Relaxed structures: Pn-3m Ag2O(110) on F-43m InP(110)

3 cells of Ag2O(110) on 4 of InP(110), with [1-11] along [1-10]; the film is strained by +1.6% and +1.6% in the plane and −3.3% along its normal. The learned potential PET-MAD placed the film on the substrate, for up to three pairs of terminations. DFT then relaxed up to 6 Å on each side of the interface, with the rest of the substrate held and the rest of the film rigid, and the same atoms of each slab alone.

The interface (84 Ag, 44 In, 42 O and 44 P atoms), relaxed in r2SCAN+rVV10:
214
Lattice="8.3241 0 0 0 11.772 0 0 0 57.6" pbc="T T F"
P 2.079 4.235 7.24
P 6.241 4.235 7.24
P 2.079 10.121 7.24
P 6.241 10.121 7.24
In 4.16 5.468 7.901
In 8.322 5.468 7.901
In 4.16 11.354 7.901
In 8.322 11.354 7.901
In 2.084 2.93 9.46
In 6.246 2.93 9.46
In 2.084 8.816 9.46
In 6.246 8.816 9.46
P 0.002 1.466 9.56
P 4.164 1.466 9.56
P 0.002 7.352 9.56
P 4.164 7.352 9.56
P 2.082 4.383 11.594
P 6.244 4.383 11.594
P 2.082 10.269 11.594
P 6.244 10.269 11.594
In 0.002 5.865 11.654
In 4.164 5.865 11.654
In 0.002 11.752 11.654
In 4.164 11.752 11.654
P 0 1.472 13.7
P 4.162 1.472 13.7
In 2.081 2.943 13.7
In 6.243 2.943 13.7
P 0 7.358 13.7
P 4.162 7.358 13.7
In 2.081 8.829 13.7
In 6.243 8.829 13.7
In 0 0 15.781
In 4.162 0 15.781
P 2.081 4.415 15.781
P 6.243 4.415 15.781
In 0 5.886 15.781
In 4.162 5.886 15.781
P 2.081 10.3 15.781
P 6.243 10.3 15.781
P 0 1.472 17.862
P 4.162 1.472 17.862
In 2.081 2.943 17.862
In 6.243 2.943 17.862
P 0 7.358 17.862
P 4.162 7.358 17.862
In 2.081 8.829 17.862
In 6.243 8.829 17.862
In 0 0 19.943
In 4.162 0 19.943
P 2.081 4.415 19.943
P 6.243 4.415 19.943
In 0 5.886 19.943
In 4.162 5.886 19.943
P 2.081 10.3 19.943
P 6.243 10.3 19.943
P 0 1.472 22.024
P 4.162 1.472 22.024
In 2.081 2.943 22.024
In 6.243 2.943 22.024
P 0 7.358 22.024
P 4.162 7.358 22.024
In 2.081 8.829 22.024
In 6.243 8.829 22.024
P 2.085 4.423 24.094
P 6.222 4.457 24.089
In 0.006 5.883 24.092
P 2.066 10.286 24.107
P 6.247 10.29 24.098
In 4.151 11.742 24.077
In 8.323 11.771 24.109
In 4.14 5.931 24.153
P 4.148 1.495 26.111
In 6.218 2.966 26.143
In 6.31 8.774 26.141
P 8.275 1.497 26.175
In 2.051 2.926 26.152
P 0.05 7.294 26.212
P 4.145 7.422 26.265
In 2.052 8.916 26.271
In 4.257 11.67 28.056
In -0.001 5.661 28.202
P 6.322 10.234 28.216
In 8.287 0.127 28.324
P 2.167 4.292 28.282
P 6.169 4.284 28.323
In 4.166 5.899 28.301
P 2.055 10.439 28.34
Ag 0.945 8.523 29.219
O 6.112 9.239 29.434
Ag 4.229 2.984 29.501
O 4.343 0.772 30.014
O 8.311 6.692 29.995
O 8.322 1.271 30.106
Ag 1.394 3.042 30.216
O 4.15 6.169 30.38
Ag 6.929 3.513 30.58
Ag 2.241 0.377 30.705
Ag 6.29 6.436 30.92
Ag 4.913 10.538 31.031
Ag 2.7 7.514 31.101
Ag 7.357 9.038 31.407
O 1.249 8.98 31.489
Ag 3.412 4.58 31.673
Ag 5.466 1.451 31.768
Ag 0.458 5.379 31.793
Ag 8.085 0.077 31.85
Ag 2.524 10.14 32.54
Ag 4.941 8.396 32.6
Ag 0.484 2.873 33.126
O 2.56 3.23 33.129
O 6.742 2.434 33.22
Ag 6.114 4.44 33.342
Ag 3.083 1.254 33.459
O 5.441 6.389 33.504
O 1.284 6.58 33.477
O 7.989 10.541 33.525
Ag 5.916 10.822 33.723
Ag 3.335 6.425 33.824
Ag 0.374 8.485 33.832
O 3.831 11.154 33.845
Ag 6.117 1.669 35.085
Ag 3.341 3.636 35.088
Ag 0.567 5.593 35.085
Ag 6.115 7.56 35.088
Ag 3.342 9.517 35.085
Ag 0.566 11.484 35.088
O 5.388 0.65 36.704
O 1.289 0.74 36.705
Ag 3.337 0.693 36.702
Ag 0.563 2.657 36.706
Ag 6.112 4.617 36.702
O 8.162 4.574 36.704
O 4.064 4.664 36.705
Ag 3.338 6.581 36.706
Ag 0.563 8.541 36.702
O 2.613 8.498 36.704
O 6.838 8.588 36.705
Ag 6.112 10.505 36.706
Ag 6.115 1.674 38.321
Ag 3.342 3.631 38.317
Ag 0.566 5.598 38.321
Ag 6.117 7.554 38.317
Ag 3.341 9.522 38.321
Ag 0.567 11.479 38.317
Ag 3.338 0.695 39.939
O 2.613 2.612 39.936
Ag 0.563 2.655 39.935
O 6.838 2.702 39.938
Ag 6.112 4.619 39.939
O 5.388 6.536 39.936
O 1.289 6.626 39.938
Ag 3.337 6.579 39.935
Ag 0.563 8.543 39.939
O 4.064 10.55 39.938
Ag 6.112 10.503 39.935
O 8.162 10.46 39.936
Ag 6.117 1.669 41.55
Ag 3.341 3.636 41.554
Ag 0.567 5.593 41.55
Ag 6.115 7.56 41.554
Ag 3.342 9.517 41.55
Ag 0.566 11.484 41.554
O 5.388 0.65 43.169
O 1.289 0.74 43.171
Ag 3.337 0.693 43.168
Ag 0.563 2.657 43.171
Ag 6.112 4.617 43.168
O 8.162 4.574 43.169
O 4.064 4.664 43.171
Ag 3.338 6.581 43.171
Ag 0.563 8.541 43.168
O 2.613 8.498 43.169
O 6.838 8.588 43.171
Ag 6.112 10.505 43.171
Ag 6.115 1.674 44.786
Ag 3.342 3.631 44.783
Ag 0.566 5.598 44.786
Ag 6.117 7.554 44.783
Ag 3.341 9.522 44.786
Ag 0.567 11.479 44.783
Ag 3.361 0.744 46.406
Ag 0.596 2.699 46.403
O 6.849 2.724 46.374
Ag 6.136 4.668 46.406
O 1.3 6.648 46.374
Ag 3.371 6.623 46.403
Ag 0.586 8.592 46.406
Ag 6.145 10.547 46.403
O 4.074 10.572 46.374
O 2.669 2.698 46.485
O 5.443 6.622 46.485
O 8.218 10.546 46.485
Ag 5.997 1.495 47.85
Ag 0.447 5.419 47.85
Ag 3.222 9.343 47.85
Ag 3.447 3.804 48.066
Ag 6.221 7.729 48.066
Ag 0.672 11.652 48.066
Ag 3.432 1.081 49.511
Ag 0.858 2.879 49.52
Ag 6.206 5.005 49.511
Ag 3.633 6.803 49.52
Ag 0.657 8.929 49.511
Ag 6.408 10.727 49.52
O 1.413 0.932 49.646
O 4.187 4.856 49.646
O 6.962 8.78 49.646
O 5.468 0.787 49.802
O 8.243 4.711 49.802
O 2.693 8.635 49.802
Ag 6.665 2.515 50.356
Ag 1.116 6.439 50.356
Ag 3.89 10.363 50.356

The strained slab of Pn-3m Ag2O(110) alone (84 Ag and 42 O atoms), relaxed in r2SCAN+rVV10:
126
Lattice="8.3241 0 0 0 11.772 0 0 0 33.6" pbc="T T F"
O 0.414 4.756 6.599
Ag 1.46 6.562 6.561
O 2.571 8.381 6.713
Ag 4.793 2.713 6.811
Ag 1.872 3.122 6.925
O 4.802 0.616 6.954
O 0.747 0.924 6.956
Ag 6.714 4.925 7.007
O 4.664 4.801 7.105
O 6.85 8.857 7.089
Ag 2.756 0.589 7.174
Ag 0.578 9.028 7.235
Ag 5.842 10.61 7.205
Ag 4.063 6.874 7.267
Ag 7.548 2.382 7.512
Ag 3.178 9.387 8.438
Ag 0.243 11.59 8.625
Ag 6.299 7.74 8.675
Ag 0.621 5.129 8.796
Ag 3.6 4.119 8.883
Ag 5.606 1.085 8.979
O 6.759 2.576 10.128
O 2.583 2.686 10.13
O 5.471 6.517 10.147
O 3.843 10.475 10.105
Ag 3.078 0.649 10.241
Ag 0.514 2.606 10.238
Ag 6.208 4.579 10.231
O 1.318 6.579 10.23
Ag 0.531 8.503 10.232
Ag 3.389 6.647 10.26
Ag 5.933 10.353 10.296
O 8.023 10.413 10.265
Ag 6.059 1.648 11.815
Ag 3.283 3.615 11.818
Ag 0.509 5.572 11.815
Ag 6.057 7.539 11.818
Ag 3.284 9.496 11.815
Ag 0.508 11.463 11.818
O 5.33 0.629 13.433
O 1.231 0.719 13.435
Ag 3.279 0.673 13.432
Ag 0.505 2.636 13.436
O 4.005 4.643 13.435
Ag 6.054 4.597 13.432
O 8.104 4.553 13.433
Ag 3.28 6.56 13.436
Ag 0.505 8.521 13.432
O 2.555 8.477 13.433
O 6.78 8.567 13.435
Ag 6.054 10.484 13.436
Ag 3.284 3.61 15.047
Ag 6.059 7.534 15.047
Ag 0.509 11.458 15.047
Ag 6.057 1.653 15.051
Ag 0.508 5.577 15.051
Ag 3.283 9.501 15.051
Ag 3.28 0.674 16.669
Ag 0.505 2.635 16.665
O 2.555 2.591 16.666
O 6.78 2.681 16.668
Ag 6.054 4.598 16.669
O 5.33 6.515 16.666
O 1.231 6.605 16.668
Ag 3.279 6.559 16.665
Ag 0.505 8.522 16.669
O 8.104 10.439 16.666
O 4.005 10.529 16.668
Ag 6.054 10.483 16.665
Ag 6.059 1.648 18.28
Ag 3.283 3.615 18.284
Ag 0.509 5.572 18.28
Ag 6.057 7.539 18.284
Ag 3.284 9.496 18.28
Ag 0.508 11.463 18.284
O 5.33 0.629 19.899
O 1.231 0.719 19.9
Ag 3.279 0.673 19.897
Ag 0.505 2.636 19.901
O 4.005 4.643 19.9
Ag 6.054 4.597 19.897
O 8.104 4.553 19.899
Ag 3.28 6.56 19.901
Ag 0.505 8.521 19.897
O 2.555 8.477 19.899
O 6.78 8.567 19.9
Ag 6.054 10.484 19.901
Ag 6.057 1.653 21.516
Ag 3.284 3.61 21.512
Ag 0.508 5.577 21.516
Ag 6.059 7.534 21.512
Ag 3.283 9.501 21.516
Ag 0.509 11.458 21.512
Ag 3.303 0.724 23.136
Ag 0.538 2.678 23.133
O 6.791 2.704 23.104
Ag 6.078 4.648 23.136
O 1.241 6.628 23.104
Ag 3.313 6.602 23.133
Ag 0.528 8.572 23.136
Ag 6.087 10.526 23.133
O 4.016 10.552 23.104
O 2.611 2.678 23.215
O 5.385 6.602 23.215
O 8.16 10.526 23.215
Ag 5.939 1.475 24.58
Ag 0.389 5.399 24.58
Ag 3.164 9.323 24.58
Ag 3.389 3.784 24.796
Ag 6.163 7.708 24.796
Ag 0.614 11.632 24.796
Ag 3.373 1.06 26.241
Ag 0.8 2.859 26.25
Ag 6.148 4.984 26.241
Ag 3.575 6.783 26.25
Ag 0.599 8.908 26.241
Ag 6.35 10.707 26.25
O 1.355 0.912 26.376
O 4.129 4.836 26.376
O 6.904 8.76 26.376
O 5.41 0.767 26.532
O 8.185 4.691 26.532
O 2.635 8.615 26.532
Ag 6.607 2.495 27.085
Ag 1.058 6.419 27.085
Ag 3.832 10.343 27.085
